Relaxed structures from a DFT study of O3 adsorbed on Si0.5Ge0.5(100)-(2×1), with one H on each dimer atom

They can include metastable forms and reference structures, such as a clean host or a free molecule. Learned potentials proposed many of the starting structures, and made any amorphous part.

A slab (Ge28H24O3Si28), relaxed in r2SCAN+rVV10 with the first 32 atoms held:
83
Lattice="11.0667 0 0 0 11.0667 0 0 0 28" pbc="T T F"
H 3.598 0.842 5.015
H 9.121 0.841 5.006
H 4.704 1.916 5.021
H 10.257 1.954 5.036
H 0.807 3.582 5.037
H 6.372 3.599 5.017
H 1.93 4.685 5.029
H 7.483 4.721 5.046
H 9.133 6.326 5.044
H 3.584 6.371 5
H 4.724 7.489 5.036
H 10.237 7.505 5.044
H 0.831 9.102 5.049
H 6.342 9.119 5.042
H 1.928 10.234 5.017
H 7.467 10.225 5.018
Ge 2.767 0 5.959
Ge 8.3 0 5.959
Si 0 2.767 5.959
Ge 5.533 2.767 5.959
Ge 2.767 5.533 5.959
Si 8.3 5.533 5.959
Si 0 8.3 5.959
Si 5.533 8.3 5.959
Si 1.383 1.383 7.343
Ge 6.917 1.383 7.343
Si 4.15 4.15 7.343
Ge 9.683 4.15 7.343
Si 1.383 6.917 7.343
Si 6.917 6.917 7.343
Ge 4.15 9.683 7.343
Ge 9.683 9.683 7.343
Si 2.739 2.802 8.677
Si 0.039 5.518 8.702
Ge 5.528 5.539 8.722
Ge 2.751 8.281 8.742
Si 8.263 8.288 8.689
Si 5.541 11.061 8.713
Ge 11.066 0.044 8.76
Ge 8.336 2.736 8.786
Ge 4.138 1.403 10.021
Si 6.934 4.164 10.05
Ge 9.652 6.883 10.019
Si 1.371 4.133 10.104
Si 1.396 9.704 10.059
Ge 6.9 9.664 10.132
Si 9.718 1.395 10.23
Ge 4.157 6.923 10.224
Ge 5.576 2.806 11.41
Si 8.257 5.504 11.394
Ge 11.056 8.32 11.368
Si 2.773 11.059 11.363
Si 0.064 2.773 11.55
Ge 2.707 5.492 11.603
Si 5.531 8.335 11.621
Ge 8.33 11.027 11.6
Si 1.46 1.298 12.813
Ge 9.676 4.217 12.843
Si 6.997 6.882 12.828
Ge 6.846 1.385 12.921
Ge 1.288 6.997 12.946
Si 9.771 9.607 12.899
Si 4.068 9.775 12.858
Ge 4.198 4.077 12.954
Si 4.994 0.455 14.121
Si 10.524 6.049 14.14
Ge 8.803 7.79 14.134
Ge 2.237 8.902 14.148
Si 0.486 10.614 14.051
Ge 3.251 2.173 14.161
Ge 8.21 2.885 14.244
Si 5.467 5.699 14.165
O 4.426 6.833 14.899
H 7.277 3.87 14.976
H 8.998 2.146 15.332
H 0.13 11.034 15.438
H 5.352 0.05 15.511
H 10.852 5.647 15.538
H 2.823 2.52 15.592
H 8.367 8.162 15.556
H 2.57 8.628 15.615
O 5.86 5.36 15.782
O 4.858 6.358 16.221

A slab (Ge28H24O3Si28), relaxed in r2SCAN+rVV10 with the first 32 atoms held:
83
Lattice="11.0667 0 0 0 11.0667 0 0 0 28" pbc="T T F"
H 3.598 0.842 5.015
H 9.121 0.841 5.006
H 4.704 1.916 5.021
H 10.257 1.954 5.036
H 0.807 3.582 5.037
H 6.372 3.599 5.017
H 1.93 4.685 5.029
H 7.483 4.721 5.046
H 9.133 6.326 5.044
H 3.584 6.371 5
H 4.724 7.489 5.036
H 10.237 7.505 5.044
H 0.831 9.102 5.049
H 6.342 9.119 5.042
H 1.928 10.234 5.017
H 7.467 10.225 5.018
Ge 2.767 0 5.959
Ge 8.3 0 5.959
Si 0 2.767 5.959
Ge 5.533 2.767 5.959
Ge 2.767 5.533 5.959
Si 8.3 5.533 5.959
Si 0 8.3 5.959
Si 5.533 8.3 5.959
Si 1.383 1.383 7.343
Ge 6.917 1.383 7.343
Si 4.15 4.15 7.343
Ge 9.683 4.15 7.343
Si 1.383 6.917 7.343
Si 6.917 6.917 7.343
Ge 4.15 9.683 7.343
Ge 9.683 9.683 7.343
Si 2.726 2.805 8.676
Si 0.054 5.509 8.703
Ge 5.547 5.527 8.72
Ge 2.74 8.282 8.743
Si 8.254 8.307 8.688
Si 5.547 11.049 8.714
Ge 0.005 0.03 8.758
Ge 8.329 2.755 8.788
Ge 4.117 1.384 9.989
Ge 9.664 6.898 9.976
Si 1.37 4.125 10.138
Si 6.949 4.18 10.092
Si 1.378 9.684 10.088
Si 9.722 1.399 10.193
Ge 4.16 6.914 10.189
Ge 6.902 9.67 10.17
Ge 5.532 2.783 11.37
Si 8.306 5.58 11.394
Ge 11.008 8.302 11.4
Si 2.763 11.056 11.362
Ge 8.346 0.026 11.602
Si 0.038 2.738 11.559
Ge 2.751 5.492 11.601
Si 5.508 8.298 11.612
Si 1.469 1.291 12.837
Ge 9.632 4.202 12.841
Si 6.949 6.859 12.838
Si 4.081 9.77 12.829
Ge 6.838 1.445 12.921
Ge 1.316 7.003 12.925
Si 9.761 9.663 12.902
Ge 4.223 4.069 12.967
Si 5.016 0.442 14.091
Si 6.065 5.08 14.121
Ge 2.271 8.892 14.14
Si 0.507 10.602 14.08
Ge 3.281 2.156 14.167
Ge 7.775 3.321 14.173
Si 0.089 5.426 14.2
Ge 8.406 8.186 14.188
H 9.342 7.222 14.945
O 1.171 4.346 14.951
H 7.615 8.935 15.267
H 5.378 0.019 15.476
H 5.731 5.494 15.514
H 0.157 11.008 15.472
H 2.912 2.431 15.624
H 8.193 2.977 15.608
H 2.667 8.538 15.58
O 10.714 5.741 15.807
O 0.613 4.714 16.26

A slab (Ge28H24O3Si28), relaxed in r2SCAN+rVV10 with the first 32 atoms held:
83
Lattice="11.0667 0 0 0 11.0667 0 0 0 28" pbc="T T F"
H 3.598 0.842 5.015
H 9.121 0.841 5.006
H 4.704 1.916 5.021
H 10.257 1.954 5.036
H 0.807 3.582 5.037
H 6.372 3.599 5.017
H 1.93 4.685 5.029
H 7.483 4.721 5.046
H 9.133 6.326 5.044
H 3.584 6.371 5
H 4.724 7.489 5.036
H 10.237 7.505 5.044
H 0.831 9.102 5.049
H 6.342 9.119 5.042
H 1.928 10.234 5.017
H 7.467 10.225 5.018
Ge 2.767 0 5.959
Ge 8.3 0 5.959
Si 0 2.767 5.959
Ge 5.533 2.767 5.959
Ge 2.767 5.533 5.959
Si 8.3 5.533 5.959
Si 0 8.3 5.959
Si 5.533 8.3 5.959
Si 1.383 1.383 7.343
Ge 6.917 1.383 7.343
Si 4.15 4.15 7.343
Ge 9.683 4.15 7.343
Si 1.383 6.917 7.343
Si 6.917 6.917 7.343
Ge 4.15 9.683 7.343
Ge 9.683 9.683 7.343
Si 2.695 2.857 8.628
Si 0.049 5.514 8.7
Ge 5.553 5.501 8.728
Si 8.253 8.303 8.699
Si 5.544 11.04 8.733
Ge 11.058 0.046 8.759
Ge 8.323 2.733 8.79
Ge 2.757 8.302 8.752
Ge 4.087 1.457 9.89
Ge 9.665 6.888 9.986
Si 1.354 4.124 10.134
Si 6.917 4.103 10.112
Si 1.386 9.724 10.081
Si 9.697 1.38 10.227
Ge 4.184 6.913 10.185
Ge 6.903 9.641 10.216
Si 2.707 0.181 11.282
Si 8.349 5.452 11.35
Ge 5.489 2.689 11.424
Ge 11.063 8.304 11.367
Si 0.017 2.739 11.575
Ge 2.749 5.507 11.552
Si 5.673 8.1 11.661
Ge 8.362 11.033 11.669
O 3.938 10.487 12.032
Si 1.425 1.327 12.869
Ge 4.243 4.143 12.911
Ge 9.653 4.175 12.877
Si 7.12 6.713 12.851
Ge 1.311 6.949 12.899
Si 9.835 9.586 12.943
Ge 6.804 1.347 12.993
Si 4.427 9.396 13.159
Si 6.112 5.024 14.13
Si 10.579 5.994 14.129
Ge 8.869 7.737 14.136
Si 0.616 10.531 14.082
Ge 7.788 3.247 14.173
Ge 2.334 8.751 14.182
Ge 2.785 2.76 14.251
Si 5.524 11 14.479
O 3.984 0.48 14.87
H 1.938 3.602 15.224
O 3.897 1.857 15.406
H 5.753 5.463 15.51
H 10.95 5.604 15.52
H 0.302 10.912 15.49
H 8.208 2.92 15.614
H 8.409 8.081 15.561
H 2.497 8.334 15.651
H 6.34 10.706 15.689

A slab (Ge28H24Si28), relaxed in r2SCAN+rVV10 with the first 32 atoms held:
80
Lattice="11.0667 0 0 0 11.0667 0 0 0 28" pbc="T T F"
H 3.598 0.842 5.015
H 9.121 0.841 5.006
H 4.704 1.916 5.021
H 10.257 1.954 5.036
H 0.807 3.582 5.037
H 6.372 3.599 5.017
H 1.93 4.685 5.029
H 7.483 4.721 5.046
H 9.133 6.326 5.044
H 3.584 6.371 5
H 4.724 7.489 5.036
H 10.237 7.505 5.044
H 0.831 9.102 5.049
H 6.342 9.119 5.042
H 1.928 10.234 5.017
H 7.467 10.225 5.018
Ge 2.767 0 5.959
Ge 8.3 0 5.959
Si 0 2.767 5.959
Ge 5.533 2.767 5.959
Ge 2.767 5.533 5.959
Si 8.3 5.533 5.959
Si 0 8.3 5.959
Si 5.533 8.3 5.959
Si 1.383 1.383 7.343
Ge 6.917 1.383 7.343
Si 4.15 4.15 7.343
Ge 9.683 4.15 7.343
Si 1.383 6.917 7.343
Si 6.917 6.917 7.343
Ge 4.15 9.683 7.343
Ge 9.683 9.683 7.343
Si 2.731 2.803 8.675
Si 0.046 5.514 8.706
Ge 5.529 5.538 8.722
Ge 2.753 8.279 8.741
Si 8.262 8.296 8.69
Si 5.548 11.05 8.717
Ge 11.065 0.045 8.758
Ge 8.333 2.74 8.782
Ge 4.126 1.391 10
Ge 9.655 6.889 10.005
Si 1.377 4.133 10.125
Si 6.935 4.162 10.052
Si 1.395 9.703 10.055
Si 9.714 1.402 10.224
Ge 4.157 6.924 10.226
Ge 6.899 9.655 10.161
Ge 5.537 2.809 11.38
Si 8.243 5.541 11.378
Ge 11.05 8.326 11.36
Si 2.767 11.059 11.356
Si 0.054 2.759 11.56
Ge 2.736 5.483 11.617
Si 5.542 8.301 11.647
Ge 8.349 11.039 11.612
Si 1.468 1.295 12.825
Ge 9.673 4.267 12.823
Si 4.077 9.775 12.836
Ge 6.797 1.391 12.901
Si 6.929 6.793 12.88
Ge 1.288 6.988 12.918
Si 9.777 9.601 12.914
Ge 4.282 4.143 12.977
Si 4.963 0.464 14.12
Ge 3.263 2.224 14.131
Ge 8.021 3.073 14.146
Si 10.521 6.078 14.138
Ge 8.764 7.781 14.107
Ge 2.263 8.876 14.122
Si 0.509 10.595 14.067
Si 5.712 5.449 14.449
H 6.888 4.257 14.677
H 5.344 0.056 15.503
H 10.859 5.653 15.527
H 8.377 8.154 15.547
H 0.165 11.007 15.461
H 2.828 2.525 15.575
H 8.456 2.705 15.577
H 2.662 8.534 15.566
